Relaxed structures from a DFT study of interstitial H near the interface of amorphous HfO2 on amorphous In2O3

They can include metastable forms and reference structures, such as a clean host or a free molecule. Learned potentials proposed many of the starting structures, and made any amorphous part.

A periodic cell (HHf40In52O158, charge +1), relaxed in r2SCAN:
251
Lattice="11 0 0 0 11 0 0 0 26.2338" pbc="T T T"
O 10.901 9.488 0.033
Hf 7.71 8.158 0.178
O 5.889 9.5 0.207
Hf 5.483 5.543 0.306
O 9.521 7.184 0.308
O 1.102 0.81 0.548
O 10.97 4.569 0.456
In 9.837 0.225 0.609
In 1.81 5.659 0.598
O 3.829 6.54 0.648
O 7.754 0.873 0.726
O 2.725 3.661 0.981
O 2.755 9.555 1.185
In 0.775 2.844 1.311
In 5.772 0.368 1.361
In 4.513 8.381 1.536
O 3.807 1.251 1.575
O 6.468 7.258 1.674
H 2.002 8.25 1.724
O 8.598 9.372 1.678
O 9.918 1.973 1.853
In 10.546 8.396 1.931
In 7.95 2.881 2.018
O 5.577 4.621 2.066
O 1.482 7.493 2.125
In 2.142 0.16 2.444
O 6.125 2.014 2.639
In 4.202 3.064 2.687
O 8.281 4.771 2.922
O 1.126 5.01 2.851
O 5.529 10.045 3.082
O 0.165 10.248 3.066
O 1.406 2.016 3.216
In 7.416 9.15 3.346
In 6.525 5.903 3.44
O 4.23 7.498 3.464
In 10.166 5.343 3.562
In 2.392 6.47 3.849
O 10.047 7.46 3.754
In 10.309 1.433 3.873
O 8.271 2.039 4.086
O 3.533 4.496 4.173
O 7.183 7.533 4.508
O 2.649 10.577 4.486
In 6.351 0.989 4.578
O 4.37 1.988 4.636
O 10.476 3.453 4.619
In 1.597 3.638 4.623
In 4.192 9.055 4.901
O 7.836 10.453 4.902
In 0.769 9.616 5.042
O 2.211 8.072 5.317
O 6.449 4.979 5.402
In 8.332 3.573 5.543
O 9.28 5.468 5.647
O 1.315 5.582 5.588
O 10.679 0.491 5.673
In 8.971 7.49 5.671
In 4.811 3.71 5.816
In 3.196 0.878 6.126
O 5.079 10.669 6.13
O 6.708 2.373 6.239
O 1.816 2.548 6.392
O 10.336 8.911 6.453
In 8.962 10.561 6.638
O 4.61 7.902 6.668
In 10.793 4.953 7.038
In 2.647 6.735 7.032
In 6.035 6.323 7.15
O 4.204 5.186 7.236
O 7.585 7.872 7.187
O 9.65 3.111 7.375
In 0.333 1.577 7.52
O 4.205 2.331 7.452
O 1.873 10.886 7.585
In 5.995 1.361 7.894
In 5.722 9.314 7.903
O 1.605 5.034 8.149
O 7.389 10.75 8.056
O 10.101 6.487 8.29
O 10.106 0.103 8.374
In 2.983 3.603 8.559
O 7.303 5.126 8.584
O 1.698 7.709 8.59
In 0.361 9.272 8.578
O 4.699 10.939 8.999
In 8.279 7.158 9.094
O 5.955 7.614 9.118
O 1.515 2.154 9.344
In 8.702 3.473 9.322
In 2.657 0.329 9.595
O 6.632 2.366 9.613
In 0.718 6.067 9.726
O 9.562 8.857 9.692
O 10.475 4.335 9.905
In 8.622 10.796 9.991
O 4.062 4.175 10.192
In 6.052 4.476 10.182
O 1.341 9.976 10.439
O 9.336 1.798 10.614
O 6.682 9.988 10.816
In 5.583 0.79 10.878
In 0.361 2.884 11.077
O 7.934 7.291 11.188
O 3.578 7.42 11.25
In 5.69 7.985 11.175
O 3.604 1.111 11.331
O 7.858 4.256 11.285
O 1.669 4.737 11.513
O 0.465 7.154 11.454
O 5.748 5.881 11.742
In 9.696 8.268 11.819
In 2.007 8.599 11.863
In 3.663 5.409 11.966
O 9.045 10.286 12.058
In 8.291 2.579 12.42
O 6.745 1.176 12.504
O 0.976 1.6 12.731
In 7.69 5.844 12.747
O 10.242 3.682 12.852
In 3.057 2.221 13.033
In 0.242 5.509 12.958
O 4.457 3.696 13.119
O 5.845 8.672 13.191
In 7.214 10.248 13.232
In 10.51 -0.001 13.318
O 0.224 9.052 13.293
O 9.516 6.788 13.412
O 3.135 9.07 13.553
O 9.288 1.574 14.01
O 7.22 3.498 14.157
O 1.606 3.955 14.223
O 3.993 6.088 14.166
O 3.669 1.012 14.602
Hf 0.141 2.666 14.6
O 6.73 6.027 14.58
O 0.8 6.45 14.749
Hf 4.541 8.099 14.721
O 8.755 9.298 14.674
Hf 5.412 4.327 14.801
In 2.262 10.43 14.829
O 6.914 0.363 15.147
O 0.524 0.557 15.132
Hf 10.459 8.038 15.126
Hf 2.448 5.519 15.53
Hf 7.957 2.22 15.606
O 9.704 3.656 15.643
O 1.217 8.836 15.732
O 6.195 8.432 15.847
O 3.606 3.863 15.932
O 3.882 9.76 16.085
Hf 4.946 0.629 16.192
O 5.92 2.617 16.253
O 9.254 6.546 16.276
O 3.364 7.192 16.341
Hf 7.17 6.84 16.443
Hf 8.097 10.081 16.479
O 9.157 0.84 16.584
O 0.911 2.46 16.605
O 5.719 5.365 16.709
O 10.064 9.378 16.894
Hf 9.423 4.749 17.29
Hf 0.111 0.769 17.388
O 1.765 5.072 17.385
Hf 2.293 8.53 17.393
O 8.063 3.244 17.466
O 6.268 10.721 17.477
O 3.684 1.179 17.629
Hf 2.594 3.131 17.645
O 7.851 8.372 17.77
O 1.549 10.425 17.873
Hf 6.263 3.994 17.999
O 0.684 7.497 18.159
O 7.671 5.622 18.252
O 4.422 3.451 18.561
O 10.631 4.455 18.801
Hf 9.923 8.615 18.795
O 8.502 10.38 18.814
O 10.106 1.55 19.035
O 1.52 1.675 18.955
Hf 6.591 9.668 19.115
O 3.187 9.032 19.224
Hf 2.945 0.153 19.367
Hf 1.236 5.826 19.38
O 5.859 7.832 19.409
O 2.151 3.891 19.649
O 3.182 6.249 19.612
O 9.102 7.168 19.907
O 4.986 10.725 19.899
Hf 0.263 2.922 20.128
O 6.163 4.464 20.091
Hf 7.175 6.392 20.216
O 10.525 9.868 20.246
Hf 8.971 0.583 20.419
Hf 4.109 3.675 20.525
Hf 4.051 7.663 20.54
O 7.236 1.782 20.591
O 0.56 7.39 20.695
O 3.688 1.703 20.79
O 7.209 10.22 21.054
O 0.311 4.893 21.208
O 1.955 10.734 21.214
O 9.615 2.468 21.34
O 8.454 5.122 21.307
Hf 5.649 0.768 21.519
O 5.505 6.63 21.553
Hf 0.871 9.082 21.737
Hf 7.479 3.471 21.825
Hf 9.933 6.513 21.843
O 1.114 2.446 22.004
O 3.223 4.716 22.009
O 7.835 7.577 21.996
O 5.403 2.842 22.15
O 2.819 8.037 22.092
O 9.365 0.094 22.365
O 10.044 8.499 22.654
O 4.288 10.909 22.72
Hf 2.509 1.045 22.808
Hf 8.076 9.536 22.868
Hf 1.348 4.426 23.034
O 6.504 4.748 23.23
Hf 10.276 1.753 23.267
O 0.651 6.421 23.263
Hf 6.545 6.766 23.391
O 6.817 0.293 23.502
O 8.264 2.755 23.5
Hf 4.481 4.372 23.619
O 6.2 8.797 23.653
O 0.86 0.548 23.821
O 3.035 2.797 23.818
O 9.2 6.264 23.922
O 1.171 8.989 23.852
O 10.806 3.608 24.041
Hf 2.659 7.282 24.047
O 4.619 6.398 24.073
O 2.524 5.204 24.537
Hf 5.064 10.287 24.519
Hf 10.495 7.838 24.704
O 8.621 9.008 24.799
O 3.179 0.403 24.88
O 3.545 8.906 24.922
O 9.399 1.081 24.998
Hf 7.476 1.742 25.073
In 9.415 4.691 25.303
O 4.981 3.893 25.535
O 6.902 6.542 25.463
Hf 1.806 10.072 25.531
O 5.518 1.135 25.555
O 1.298 7.333 25.658
In 3.586 2.227 25.863
O 7.888 3.537 26.158

A periodic cell (HHf40In52O158, charge +1), relaxed in r2SCAN:
251
Lattice="11 0 0 0 11 0 0 0 26.2338" pbc="T T T"
O 10.869 9.472 0.023
H 3.451 0.091 0.161
O 9.533 7.116 0.242
Hf 7.754 8.131 0.225
Hf 5.536 5.593 0.348
O 5.836 9.511 0.251
O 0.05 4.592 0.382
O 3.858 6.57 0.508
O 1.023 0.829 0.605
In 1.813 5.755 0.591
In 9.881 0.256 0.707
O 7.808 0.858 0.779
O 2.758 3.74 1.036
O 2.771 9.698 1.115
In 5.802 0.398 1.407
In 0.792 2.943 1.434
In 4.325 8.365 1.495
O 3.817 1.298 1.622
O 6.472 7.239 1.641
O 8.68 9.309 1.689
O 9.924 2.052 1.933
In 10.725 8.338 1.936
In 7.961 2.924 2.069
O 5.556 4.668 2.105
O 1.513 7.276 2.095
In 2.109 0.167 2.471
O 6.132 2.074 2.644
In 4.207 3.101 2.737
O 1.013 4.777 2.909
O 8.277 4.817 2.942
O 0.182 10.207 3.07
O 5.628 10.18 3.193
O 1.388 1.979 3.304
O 4.247 7.522 3.434
In 7.484 9.197 3.353
In 6.512 5.949 3.467
In 10.153 5.349 3.648
In 2.349 6.459 3.814
O 10.061 7.475 3.785
In 10.288 1.476 3.949
O 8.248 2.064 4.126
O 3.507 4.53 4.205
O 7.172 7.586 4.511
O 2.663 10.573 4.509
In 6.343 0.977 4.587
O 4.363 2.007 4.661
In 1.585 3.626 4.682
O 10.443 3.45 4.803
In 4.209 9.056 4.895
O 7.894 10.475 4.932
In 0.773 9.6 5.049
O 2.224 8.064 5.304
O 6.424 5.002 5.422
In 8.295 3.582 5.602
O 1.272 5.606 5.578
O 10.702 0.48 5.702
O 9.216 5.495 5.685
In 8.959 7.525 5.681
In 4.801 3.717 5.846
In 3.196 0.874 6.147
O 5.083 10.676 6.164
O 6.681 2.378 6.263
O 1.829 2.556 6.45
O 10.353 8.911 6.487
O 4.603 7.906 6.666
In 8.976 10.563 6.676
In 10.759 4.943 7.023
In 2.621 6.737 7.015
In 6.015 6.334 7.165
O 7.57 7.893 7.198
O 4.177 5.194 7.254
O 9.621 3.108 7.438
In 0.325 1.586 7.545
O 4.201 2.329 7.482
O 1.873 10.892 7.614
In 5.987 1.36 7.918
In 5.713 9.322 7.902
O 1.566 5.024 8.139
O 7.389 10.756 8.087
O 10.078 6.473 8.295
O 10.108 0.113 8.405
In 2.958 3.607 8.556
O 7.28 5.132 8.594
O 1.69 7.704 8.592
In 0.365 9.28 8.585
O 4.693 10.938 9.029
In 8.265 7.163 9.094
O 5.94 7.625 9.122
O 1.497 2.161 9.368
In 8.69 3.489 9.354
In 2.65 0.339 9.614
O 6.617 2.367 9.64
In 0.695 6.072 9.713
O 9.555 8.86 9.693
O 10.446 4.364 9.973
In 8.61 10.802 10.002
O 4.038 4.181 10.192
In 6.029 4.476 10.184
O 1.329 9.985 10.452
O 9.324 1.802 10.638
In 5.565 0.8 10.901
O 6.668 9.996 10.854
In 0.348 2.885 11.088
O 7.919 7.299 11.188
In 5.675 7.994 11.175
O 7.832 4.26 11.3
O 3.567 7.428 11.251
O 3.586 1.12 11.356
O 1.663 4.728 11.532
O 0.457 7.152 11.452
O 5.731 5.888 11.74
In 9.686 8.27 11.808
In 1.994 8.6 11.86
In 3.648 5.416 11.957
O 9.031 10.286 12.063
In 8.272 2.583 12.428
O 6.725 1.183 12.533
O 0.955 1.596 12.739
In 7.671 5.856 12.743
O 10.225 3.681 12.87
In 0.22 5.51 12.943
In 3.031 2.248 13.044
O 4.453 3.702 13.113
O 5.831 8.667 13.198
In 7.199 10.244 13.228
In 10.499 0.008 13.305
O 0.201 9.054 13.288
O 9.5 6.795 13.408
O 3.12 9.077 13.55
O 9.265 1.571 14.016
O 7.209 3.518 14.163
O 1.601 3.936 14.223
O 3.974 6.09 14.157
O 3.642 1.028 14.611
Hf 0.12 2.665 14.601
O 6.708 6.049 14.575
O 0.779 6.442 14.74
Hf 4.525 8.101 14.713
O 8.723 9.293 14.684
Hf 5.395 4.339 14.791
In 2.241 10.441 14.814
O 0.497 0.556 15.134
Hf 10.437 8.039 15.108
O 6.883 0.361 15.162
Hf 2.431 5.517 15.512
Hf 7.935 2.225 15.603
O 9.686 3.66 15.64
O 1.194 8.841 15.708
O 3.591 3.865 15.926
O 6.165 8.448 15.861
O 3.857 9.766 16.075
Hf 4.931 0.628 16.181
O 5.899 2.62 16.245
O 9.234 6.56 16.267
O 3.345 7.19 16.329
Hf 7.146 6.855 16.435
Hf 8.072 10.089 16.483
O 9.128 0.848 16.585
O 0.887 2.456 16.608
O 5.694 5.379 16.697
O 10.055 9.411 16.891
Hf 9.398 4.762 17.273
Hf 0.081 0.759 17.38
O 1.748 5.072 17.37
Hf 2.273 8.534 17.361
O 8.043 3.251 17.458
O 6.23 10.731 17.508
O 3.683 1.175 17.64
Hf 2.571 3.133 17.632
O 7.848 8.386 17.766
O 1.538 10.43 17.855
Hf 6.24 3.999 17.975
O 0.665 7.497 18.127
O 7.648 5.63 18.23
O 4.4 3.453 18.54
O 10.61 4.466 18.78
Hf 9.906 8.618 18.773
O 8.484 10.393 18.818
O 10.074 1.563 19.025
O 1.497 1.667 18.958
Hf 6.581 9.68 19.133
O 3.179 9.034 19.18
Hf 2.939 0.15 19.331
Hf 1.226 5.832 19.351
O 5.852 7.835 19.374
O 2.129 3.892 19.628
O 3.175 6.24 19.61
O 9.076 7.172 19.884
O 4.96 10.663 20.021
Hf 0.228 2.941 20.093
O 6.148 4.455 20.064
Hf 7.15 6.384 20.192
O 10.515 9.886 20.216
Hf 8.981 0.58 20.433
Hf 4.112 3.692 20.5
Hf 4.048 7.676 20.503
O 7.223 1.765 20.631
O 0.534 7.398 20.65
O 3.671 1.716 20.772
O 7.237 10.229 21.066
O 0.287 4.915 21.177
O 1.943 10.744 21.182
O 8.44 5.108 21.265
O 9.62 2.454 21.35
O 5.487 6.619 21.509
Hf 5.669 0.76 21.592
Hf 0.848 9.085 21.689
Hf 7.48 3.468 21.838
Hf 9.902 6.512 21.797
O 1.088 2.497 21.981
O 3.188 4.665 22.001
O 7.804 7.571 21.969
O 2.799 8.066 22.04
O 5.399 2.857 22.127
O 9.43 0.082 22.385
Hf 2.497 1.157 22.64
O 10.008 8.487 22.6
O 4.242 0.109 22.919
Hf 8.091 9.528 22.86
Hf 1.307 4.485 23.017
O 6.504 4.756 23.211
O 0.641 6.449 23.226
Hf 10.293 1.758 23.304
Hf 6.528 6.774 23.372
O 6.833 0.283 23.496
O 8.28 2.721 23.498
Hf 4.476 4.387 23.6
O 6.185 8.815 23.622
O 1.093 9.028 23.774
O 1.047 0.604 23.904
O 3.118 2.726 23.864
O 9.197 6.25 23.867
O 10.784 3.631 24.01
O 4.592 6.433 23.967
Hf 2.663 7.316 23.996
O 2.522 5.214 24.496
Hf 5.144 10.281 24.572
Hf 10.466 7.826 24.654
O 3.5 8.98 24.809
O 8.598 8.98 24.786
O 9.459 1.063 25.026
Hf 7.542 1.764 25.129
In 9.44 4.758 25.339
O 3.329 0.355 25.448
O 6.906 6.566 25.425
O 5.037 3.97 25.516
Hf 1.68 10.052 25.476
O 5.612 1.189 25.583
O 1.31 7.42 25.585
In 3.661 2.391 25.913
O 7.936 3.548 26.177

A periodic cell (HHf40In52O158, charge +1), relaxed in r2SCAN:
251
Lattice="11 0 0 0 11 0 0 0 26.2338" pbc="T T T"
O 10.932 9.495 0.018
Hf 7.763 8.132 0.202
Hf 5.607 5.463 0.32
O 9.556 7.148 0.271
O 5.837 9.47 0.253
O 0.041 4.59 0.386
O 3.931 6.464 0.54
O 1.086 0.836 0.593
In 1.848 5.725 0.588
In 9.874 0.235 0.668
O 7.794 0.871 0.753
H 3.5 10.504 0.898
O 2.767 3.66 1.028
O 2.934 9.735 1.117
In 5.833 0.348 1.399
In 0.775 2.942 1.418
In 4.484 8.232 1.507
O 3.801 1.183 1.585
O 6.516 7.21 1.655
O 8.691 9.336 1.665
O 9.92 2.012 1.912
In 10.746 8.31 1.893
In 7.943 2.913 2.048
O 5.609 4.607 2.108
O 1.601 7.333 2.063
In 2.053 0.201 2.518
O 6.115 2.027 2.629
In 4.201 3.059 2.7
O 1.033 4.816 2.887
O 8.29 4.8 2.941
O 0.213 10.175 3.05
O 5.647 10.126 3.189
O 1.365 2.011 3.302
In 7.534 9.183 3.352
In 6.526 5.936 3.468
O 4.293 7.476 3.458
In 10.159 5.355 3.635
In 2.362 6.459 3.797
O 10.09 7.483 3.77
In 10.263 1.49 3.95
O 8.232 2.076 4.105
O 3.514 4.513 4.174
O 7.208 7.574 4.507
O 2.668 10.565 4.5
In 6.339 0.962 4.58
O 4.353 1.995 4.638
In 1.589 3.643 4.678
O 10.445 3.458 4.775
In 4.235 9.05 4.885
O 7.918 10.485 4.916
In 0.779 9.575 5.039
O 2.249 8.058 5.289
O 6.433 4.997 5.42
In 8.292 3.589 5.59
O 1.277 5.609 5.572
O 10.709 0.471 5.681
O 9.233 5.491 5.682
In 8.979 7.515 5.688
In 4.8 3.713 5.82
In 3.2 0.868 6.142
O 5.095 10.677 6.146
O 6.679 2.373 6.243
O 1.828 2.55 6.433
O 10.366 8.904 6.482
O 4.621 7.909 6.664
In 8.986 10.556 6.671
In 10.767 4.936 7.032
In 2.634 6.733 7.006
O 4.185 5.19 7.234
In 6.023 6.329 7.169
O 7.583 7.89 7.2
O 9.623 3.097 7.418
In 0.335 1.577 7.537
O 4.206 2.329 7.463
O 1.882 10.886 7.604
In 5.994 1.359 7.904
In 5.729 9.316 7.907
O 1.583 5.02 8.131
O 7.398 10.756 8.076
O 10.093 6.474 8.295
O 10.12 0.103 8.397
In 2.971 3.601 8.553
O 7.292 5.125 8.588
O 1.703 7.697 8.583
In 0.375 9.268 8.589
O 4.702 10.937 9.012
In 8.278 7.155 9.097
O 5.947 7.612 9.121
In 8.698 3.472 9.346
O 1.51 2.152 9.359
In 2.66 0.33 9.609
O 6.627 2.363 9.626
In 0.716 6.06 9.716
O 9.564 8.854 9.694
O 10.466 4.343 9.94
In 8.62 10.793 10.002
O 4.052 4.18 10.185
In 6.043 4.47 10.184
O 1.346 9.972 10.447
O 9.334 1.791 10.631
O 6.677 9.983 10.832
In 5.579 0.789 10.888
In 0.359 2.878 11.085
O 7.93 7.289 11.188
In 5.684 7.982 11.177
O 3.601 1.113 11.343
O 7.849 4.251 11.294
O 3.575 7.415 11.252
O 0.465 7.146 11.448
O 1.671 4.726 11.52
O 5.744 5.878 11.742
In 9.696 8.261 11.815
In 2.004 8.591 11.867
In 3.66 5.405 11.963
O 9.041 10.277 12.062
In 8.287 2.574 12.428
O 6.742 1.171 12.513
O 0.97 1.589 12.735
In 7.685 5.844 12.745
O 10.238 3.674 12.862
In 0.236 5.502 12.948
In 3.047 2.229 13.042
O 4.46 3.691 13.114
O 5.842 8.661 13.195
In 7.209 10.238 13.23
O 0.218 9.043 13.29
In 10.509 10.994 13.314
O 9.513 6.782 13.409
O 3.133 9.068 13.553
O 9.283 1.565 14.014
O 7.218 3.496 14.161
O 1.61 3.934 14.221
O 3.99 6.08 14.162
O 3.662 1.01 14.604
Hf 0.135 2.656 14.603
O 6.727 6.026 14.578
O 0.797 6.438 14.739
Hf 4.536 8.091 14.72
O 8.745 9.284 14.675
Hf 5.408 4.323 14.798
In 2.257 10.428 14.826
O 6.906 0.355 15.148
O 0.515 0.547 15.133
Hf 10.454 8.028 15.119
Hf 2.443 5.508 15.521
Hf 7.95 2.213 15.606
O 9.699 3.649 15.643
O 1.213 8.829 15.721
O 3.604 3.855 15.929
O 6.184 8.427 15.853
O 3.874 9.753 16.083
Hf 4.941 0.622 16.189
O 5.914 2.609 16.25
O 9.251 6.543 16.273
O 3.356 7.181 16.336
Hf 7.164 6.836 16.439
Hf 8.091 10.077 16.474
O 9.148 0.836 16.586
O 0.903 2.446 16.606
O 5.712 5.361 16.704
O 10.065 9.388 16.888
Hf 9.415 4.744 17.285
Hf 0.1 0.755 17.388
O 1.752 5.056 17.371
Hf 2.287 8.524 17.381
O 8.056 3.237 17.464
O 6.26 10.716 17.478
O 3.68 1.17 17.629
Hf 2.588 3.119 17.638
O 7.857 8.371 17.762
O 1.547 10.419 17.865
Hf 6.256 3.987 17.991
O 0.675 7.485 18.13
O 7.664 5.617 18.241
O 4.417 3.436 18.554
O 10.623 4.444 18.794
Hf 9.916 8.603 18.776
O 8.494 10.379 18.817
O 10.097 1.549 19.036
O 1.513 1.664 18.956
Hf 6.588 9.669 19.115
O 3.177 9.033 19.214
Hf 2.938 0.149 19.361
Hf 1.232 5.813 19.356
O 5.855 7.831 19.381
O 2.147 3.881 19.638
O 3.178 6.242 19.578
O 9.086 7.166 19.897
O 4.983 10.723 19.907
Hf 0.258 2.916 20.126
O 6.157 4.454 20.08
Hf 7.164 6.386 20.202
O 10.528 9.87 20.214
Hf 8.97 0.581 20.421
Hf 4.111 3.673 20.516
Hf 4.047 7.653 20.51
O 7.237 1.783 20.596
O 0.544 7.376 20.651
O 3.678 1.701 20.801
O 7.209 10.227 21.06
O 0.309 4.881 21.195
O 1.949 10.743 21.216
O 9.612 2.463 21.347
O 8.446 5.113 21.288
Hf 5.656 0.768 21.52
O 5.5 6.622 21.518
Hf 0.857 9.075 21.678
Hf 7.474 3.471 21.834
Hf 9.927 6.498 21.816
O 1.104 2.431 22.007
O 3.214 4.711 21.987
O 7.814 7.576 21.984
O 2.806 8.046 22.046
O 5.401 2.845 22.143
O 9.386 0.085 22.368
O 10.027 8.483 22.608
O 4.295 10.931 22.737
Hf 2.535 1.072 22.787
Hf 8.079 9.529 22.867
Hf 1.346 4.429 23.027
O 6.498 4.757 23.223
O 0.663 6.428 23.223
Hf 10.269 1.76 23.276
Hf 6.523 6.779 23.375
O 6.829 0.299 23.521
O 8.265 2.743 23.509
Hf 4.468 4.393 23.608
O 6.195 8.811 23.654
O 3.03 2.811 23.813
O 1.127 9.01 23.771
O 0.894 0.556 23.865
O 9.222 6.247 23.891
O 10.791 3.616 24.016
O 4.596 6.429 23.985
Hf 2.655 7.298 24.001
O 2.534 5.215 24.515
Hf 5.074 10.295 24.532
Hf 10.494 7.815 24.662
O 8.626 8.989 24.791
O 3.205 0.44 24.913
O 3.488 8.957 24.866
O 9.423 1.084 25.024
Hf 7.495 1.736 25.095
In 9.434 4.71 25.315
O 6.927 6.544 25.433
Hf 1.706 10.153 25.368
O 5.002 3.875 25.51
O 5.548 1.12 25.597
O 1.3 7.359 25.59
In 3.594 2.251 25.883
O 7.869 3.576 26.174

A periodic cell (HHf40In52O158, charge -1), relaxed in r2SCAN:
251
Lattice="11 0 0 0 11 0 0 0 26.2338" pbc="T T T"
O 7.786 3.666 0.011
O 9.709 7.017 0.22
H 4.742 10.168 0.179
Hf 7.852 7.91 0.324
O 0.065 4.527 0.394
Hf 5.831 5.31 0.389
In 1.925 5.645 0.462
O 4.125 6.342 0.521
In 9.768 0.149 0.611
O 1.015 0.791 0.58
O 7.648 0.79 0.689
O 2.72 3.657 0.986
O 2.63 9.589 1.142
O 6.255 8.905 1.232
In 5.643 0.206 1.373
In 0.753 2.865 1.42
In 4.155 8.21 1.39
O 3.724 1.253 1.586
O 7.176 6.427 1.552
O 8.867 9.273 1.689
O 9.867 1.916 1.885
In 10.86 8.28 1.894
O 1.669 7.155 2.008
In 7.888 2.738 2.101
O 5.582 4.435 2.184
In 2.114 0.121 2.475
O 6.082 1.852 2.639
In 4.176 2.972 2.742
O 0.999 4.685 2.93
O 0.259 10.121 3.096
In 7.364 9.191 3.173
O 1.355 1.915 3.298
O 8.254 4.466 3.293
O 4.327 7.407 3.367
O 5.504 10.224 3.44
In 6.522 5.813 3.481
In 10.158 5.274 3.657
O 10.174 7.377 3.732
In 2.396 6.342 3.773
In 10.291 1.351 3.915
O 8.25 1.821 4.135
O 3.485 4.452 4.203
O 7.191 7.543 4.346
O 2.683 10.52 4.548
In 6.333 0.864 4.623
O 4.337 1.967 4.691
In 1.558 3.553 4.694
O 10.422 3.339 4.812
In 4.258 9 4.818
O 7.895 10.248 4.935
In 0.812 9.519 5.057
O 2.273 7.972 5.231
In 8.295 3.544 5.448
O 6.386 4.998 5.46
In 8.924 7.549 5.539
O 1.265 5.542 5.581
O 10.726 0.416 5.704
O 9.215 5.498 5.683
In 4.79 3.684 5.847
In 3.201 0.829 6.171
O 6.691 2.376 6.225
O 5.113 10.72 6.276
O 1.839 2.514 6.47
O 10.374 8.835 6.471
O 4.623 7.908 6.624
In 8.989 10.501 6.643
In 10.729 4.95 7.023
In 2.609 6.697 6.979
In 6.013 6.323 7.149
O 7.582 7.852 7.143
O 4.162 5.184 7.257
In 0.302 1.572 7.529
O 4.208 2.323 7.504
O 9.642 3.097 7.452
O 1.872 10.861 7.636
In 5.998 1.332 7.878
In 5.715 9.317 7.877
O 1.546 4.998 8.148
O 7.412 10.736 8.087
O 10.086 6.453 8.341
O 10.11 0.08 8.386
In 2.947 3.592 8.552
O 7.272 5.137 8.603
O 1.702 7.683 8.565
In 0.373 9.258 8.57
In 8.265 7.165 9.062
O 5.95 7.638 9.106
O 4.691 10.925 9.059
In 8.687 3.496 9.333
O 1.484 2.147 9.374
In 2.646 0.332 9.618
O 6.614 2.361 9.61
In 0.703 6.058 9.721
O 9.556 8.853 9.687
O 10.424 4.374 10.021
In 8.616 10.8 9.982
O 4.025 4.183 10.194
In 6.017 4.468 10.171
O 1.322 9.974 10.448
O 9.317 1.801 10.629
In 5.562 0.808 10.875
O 6.672 10 10.867
In 0.335 2.876 11.084
O 7.911 7.299 11.173
In 5.68 8.005 11.162
O 7.812 4.26 11.294
O 3.564 7.448 11.255
O 3.581 1.133 11.356
O 1.662 4.734 11.537
O 0.457 7.157 11.451
O 5.723 5.897 11.726
In 9.676 8.272 11.796
In 1.983 8.609 11.87
In 3.643 5.434 11.952
O 9.026 10.296 12.052
In 8.263 2.589 12.415
O 6.706 1.203 12.514
O 0.945 1.608 12.743
In 7.658 5.859 12.736
O 10.209 3.691 12.87
In 0.205 5.518 12.938
In 3.021 2.27 13.028
O 4.435 3.729 13.12
O 5.815 8.683 13.191
In 7.183 10.264 13.212
In 10.473 0.012 13.321
O 0.185 9.063 13.284
O 9.484 6.806 13.399
O 3.104 9.118 13.549
O 9.247 1.589 14.01
O 7.19 3.541 14.149
O 1.573 3.969 14.224
O 3.965 6.123 14.155
O 3.632 1.062 14.602
Hf 0.101 2.685 14.601
O 6.705 6.068 14.576
O 0.767 6.481 14.722
Hf 4.505 8.134 14.711
O 8.724 9.329 14.674
Hf 5.38 4.371 14.797
In 2.229 10.482 14.821
O 6.874 0.396 15.14
O 0.478 0.582 15.132
Hf 10.426 8.067 15.114
Hf 2.409 5.552 15.51
Hf 7.912 2.259 15.596
O 9.663 3.685 15.633
O 1.181 8.877 15.703
O 6.145 8.474 15.847
O 3.573 3.909 15.922
O 3.844 9.804 16.073
Hf 4.912 0.668 16.186
O 5.879 2.658 16.238
O 9.22 6.587 16.254
O 3.317 7.229 16.321
Hf 7.133 6.892 16.44
Hf 8.07 10.131 16.476
O 9.112 0.896 16.583
O 0.866 2.488 16.597
O 5.679 5.416 16.7
O 10.046 9.46 16.895
Hf 9.376 4.792 17.268
O 1.697 5.104 17.348
Hf 0.059 0.803 17.398
Hf 2.247 8.57 17.369
O 8.015 3.289 17.451
O 6.236 10.773 17.477
O 3.65 1.229 17.617
Hf 2.544 3.177 17.636
O 7.847 8.428 17.735
O 1.508 10.472 17.853
Hf 6.223 4.048 17.993
O 0.629 7.536 18.104
O 7.638 5.672 18.233
O 4.376 3.513 18.534
O 10.575 4.505 18.778
Hf 9.9 8.673 18.798
O 8.467 10.433 18.811
O 1.472 1.726 18.941
O 10.055 1.6 19.04
Hf 6.565 9.717 19.116
O 3.161 9.114 19.156
O 5.825 7.878 19.298
Hf 2.911 0.213 19.353
Hf 1.177 5.877 19.352
O 3.111 6.344 19.515
O 2.104 3.949 19.616
O 9.015 7.272 19.906
O 4.955 10.746 19.911
Hf 0.209 2.976 20.12
O 6.116 4.516 20.07
Hf 7.125 6.452 20.208
O 10.486 9.954 20.231
Hf 8.926 0.624 20.439
Hf 4.008 7.737 20.448
Hf 4.077 3.712 20.509
O 7.191 1.843 20.578
O 0.477 7.464 20.619
O 3.665 1.754 20.736
O 7.184 10.265 21.059
O 0.265 4.952 21.173
O 1.901 10.81 21.179
O 9.559 2.518 21.348
O 8.423 5.173 21.252
O 5.461 6.745 21.447
Hf 5.632 0.822 21.516
Hf 0.833 9.145 21.702
Hf 7.434 3.542 21.826
Hf 9.885 6.564 21.834
O 1.075 2.524 21.962
O 3.177 4.766 21.952
O 7.774 7.637 22.019
O 2.769 8.146 21.972
O 5.36 2.897 22.132
O 9.304 0.147 22.388
O 10.009 8.554 22.622
O 4.203 0.003 22.685
Hf 2.414 1.121 22.801
Hf 8.046 9.581 22.938
Hf 1.317 4.471 23.003
O 6.436 4.868 23.135
O 0.692 6.505 23.169
Hf 10.188 1.829 23.302
Hf 6.406 6.894 23.367
O 6.759 0.38 23.467
O 8.177 2.836 23.523
Hf 4.433 4.441 23.601
O 6.142 8.922 23.71
O 0.763 0.642 23.788
O 2.966 2.871 23.78
O 4.49 6.499 23.827
O 1.162 9.082 23.784
O 9.28 6.263 23.872
Hf 2.623 7.365 23.937
O 10.754 3.689 23.997
O 2.508 5.252 24.504
Hf 4.968 10.442 24.453
Hf 10.518 7.875 24.658
O 3.076 0.489 24.838
O 8.584 8.915 24.822
O 3.528 8.954 24.867
O 9.326 1.156 25.034
Hf 7.395 1.84 25.116
O 6.827 6.603 25.339
O 5.032 3.865 25.436
In 9.453 4.801 25.386
O 5.471 1.253 25.479
O 1.36 7.394 25.581
Hf 1.772 10.097 25.559
In 3.561 2.274 25.861
O 10.882 9.458 26.181
